Relaxed structures: Fd-3m LiGa(110) on Ama2 Sr2GeSe4(100)

3 cells of LiGa(110) on 2 of Sr2GeSe4(100), with [1-1-2] along [001]; the film is strained by −0.7% and −1.1% in the plane and +0.5% along its normal. The learned potential PET-MAD placed the film on the substrate, for up to three pairs of terminations. DFT then relaxed up to 6 Å on each side of the interface, with the rest of the substrate held and the rest of the film rigid, and the same atoms of each slab alone.

The interface (36 Ga, 8 Ge, 36 Li, 32 Se and 16 Sr atoms), relaxed in r2SCAN+rVV10:
128
Lattice="4.2842 6.0814 0 -8.6325 6.0814 0 0 0 48" pbc="T T F"
Sr -8.513 6.021 7.344
Se 1.458 6.851 7.582
Se -5.486 6.53 7.66
Se -2.142 7.583 9.137
Se -2.486 4.255 9.363
Ge -4.462 7.771 9.397
Ge -2.149 1.953 9.512
Se -4.857 10.132 9.477
Se 0.225 1.731 9.589
Sr 0.637 4.69 9.646
Sr -5.51 4.27 9.871
Se -5.17 6.9 11.486
Se 1.234 7.047 11.486
Sr -2.142 6.195 11.957
Sr -4.351 12.145 12.036
Se -0.351 3.495 12.661
Se -2.526 9.577 12.661
Sr -2.434 2.212 14.61
Ge -6.107 4.638 14.61
Ge 0.352 4.638 14.61
Se -3.778 5.083 14.61
Se 2.68 5.083 14.61
Se -7.174 6.765 14.61
Se -0.715 6.765 14.61
Sr -4.608 8.293 14.61
Se -0.351 3.495 16.558
Se -2.526 9.577 16.558
Sr 0.001 0.002 17.183
Sr -2.173 6.083 17.183
Se -5.223 6.927 17.809
Se 1.236 6.927 17.809
Se 0.153 1.604 19.757
Ge -2.209 1.893 19.757
Se -2.574 4.235 19.757
Sr -5.73 4.534 19.757
Sr 0.728 4.534 19.757
Se -2.021 7.685 19.757
Ge -4.383 7.974 19.757
Se -4.748 10.316 19.757
Se -5.223 6.927 21.705
Se 1.236 6.927 21.705
Sr -1.995 6.247 22.335
Sr -8.398 6.142 22.453
Se -0.086 3.577 22.826
Se -2.559 9.597 22.798
Sr -2.437 2.33 24.359
Se -3.79 5.084 24.48
Sr -4.702 8.285 24.609
Ge 0.479 4.683 24.855
Ge -6.062 4.282 24.999
Se -0.581 6.822 25.031
Se 2.786 5.178 25.068
Se -7.083 6.58 25.325
Se -0.511 3.382 26.637
Li -0.396 0.785 26.986
Sr -2.457 5.691 27.046
Li -6.805 5.099 27.631
Se -2.913 8.611 27.694
Li 0.984 3.963 28.682
Li -0.614 8.914 28.71
Li -4.823 9.067 29.181
Ga 1.697 7.461 29.51
Ga -4.819 5.644 29.557
Ga 3.757 5.785 29.558
Ga -6.949 7.272 29.551
Li -2.463 4.075 29.713
Ga -0.476 5.992 29.75
Ga -2.758 7.267 29.827
Li -6.936 5.615 31.536
Li -0.44 1.369 31.563
Ga 1.683 2.841 31.603
Li 1.663 5.791 31.559
Ga -0.484 4.28 31.696
Li -4.857 7.325 31.664
Ga -4.823 10.372 31.714
Ga -4.764 4.239 31.756
Li -0.516 7.494 31.803
Ga -2.684 8.9 31.833
Ga -2.618 2.751 31.895
Li -2.63 5.78 31.891
Li -0.452 2.76 33.93
Li 1.683 4.321 33.898
Ga 3.828 5.849 33.949
Ga -6.935 7.313 33.889
Li -4.788 8.846 33.947
Ga -4.78 5.834 33.97
Ga -0.488 5.826 33.981
Ga 1.67 7.307 33.985
Ga -2.644 7.353 33.999
Li -0.482 8.874 33.996
Li -2.655 10.43 33.976
Li -2.633 4.314 34.051
Li -0.461 1.261 36.195
Ga -2.62 2.781 36.18
Ga 1.686 2.781 36.18
Ga -4.78 4.31 36.18
Ga -0.474 4.31 36.18
Li -6.937 5.832 36.195
Li -2.631 5.832 36.195
Li 1.674 5.832 36.195
Li -4.788 7.342 36.195
Li -0.482 7.342 36.195
Ga -2.641 8.863 36.18
Ga -4.801 10.392 36.18
Li -0.468 2.762 38.371
Li -2.626 4.336 38.365
Li 1.679 4.336 38.365
Ga -4.785 5.843 38.4
Ga -0.48 5.843 38.4
Ga 3.826 5.843 38.4
Ga -6.944 7.327 38.404
Ga -2.638 7.327 38.404
Ga 1.667 7.327 38.404
Li -4.795 8.844 38.371
Li -0.49 8.844 38.371
Li -2.647 10.417 38.365
Ga -2.623 2.856 40.538
Ga 1.683 2.856 40.538
Ga -4.779 4.244 40.547
Ga -0.473 4.244 40.547
Ga -2.644 8.937 40.538
Ga -4.8 10.326 40.547
Li -0.463 1.371 40.799
Li -6.935 5.726 40.807
Li -2.63 5.726 40.807
Li 1.676 5.726 40.807
Li -4.79 7.452 40.799
Li -0.484 7.452 40.799

The strained slab of Fd-3m LiGa(110) alone (36 Ga and 36 Li atoms), relaxed in r2SCAN+rVV10:
72
Lattice="4.2842 6.0814 0 -8.6325 6.0814 0 0 0 25.6" pbc="T T F"
Li -0.417 2.682 6.935
Li -4.745 8.76 6.921
Li -0.439 8.758 6.908
Li -2.59 4.424 6.965
Li 1.716 4.426 6.967
Li -2.611 10.503 6.978
Ga -4.749 5.884 7.331
Ga -0.444 5.883 7.333
Ga 3.862 5.885 7.333
Ga -6.891 7.313 7.332
Ga -2.585 7.315 7.332
Ga 1.72 7.315 7.331
Li -0.432 1.327 9.487
Ga -2.581 2.821 9.462
Ga 1.724 2.821 9.461
Ga -4.733 4.29 9.452
Ga -0.426 4.292 9.455
Li -6.882 5.793 9.493
Li -2.577 5.792 9.49
Li 1.728 5.794 9.49
Li -4.759 7.409 9.483
Li -0.453 7.411 9.481
Ga -2.604 8.901 9.464
Ga -4.754 10.373 9.453
Li -0.416 2.796 11.705
Li -2.591 4.322 11.708
Li 1.715 4.322 11.707
Ga -4.742 5.84 11.692
Ga -0.437 5.841 11.692
Ga 3.869 5.84 11.693
Ga -6.898 7.357 11.695
Ga -2.593 7.357 11.695
Ga 1.713 7.357 11.695
Li -4.743 8.877 11.704
Li -0.438 8.877 11.704
Li -2.612 10.403 11.709
Li -0.417 1.273 13.923
Ga -2.576 2.793 13.908
Ga 1.729 2.793 13.908
Ga -4.736 4.322 13.908
Ga -0.431 4.322 13.908
Li -6.893 5.844 13.922
Li -2.588 5.844 13.922
Li 1.718 5.844 13.922
Li -4.744 7.354 13.923
Li -0.439 7.354 13.923
Ga -2.598 8.874 13.908
Ga -4.758 10.403 13.908
Li -0.425 2.774 16.099
Li -2.582 4.348 16.092
Li 1.723 4.348 16.092
Ga -4.742 5.855 16.127
Ga -0.436 5.854 16.127
Ga 3.869 5.854 16.127
Ga -6.9 7.338 16.131
Ga -2.595 7.338 16.131
Ga 1.711 7.338 16.131
Li -4.752 8.855 16.099
Li -0.446 8.855 16.099
Li -2.604 10.429 16.092
Ga -2.579 2.868 18.265
Ga 1.726 2.868 18.265
Ga -4.735 4.256 18.275
Ga -0.43 4.256 18.275
Ga -2.6 8.949 18.265
Ga -4.756 10.337 18.275
Li -0.419 1.383 18.527
Li -6.892 5.737 18.535
Li -2.586 5.737 18.535
Li 1.719 5.737 18.535
Li -4.746 7.464 18.527
Li -0.441 7.464 18.527
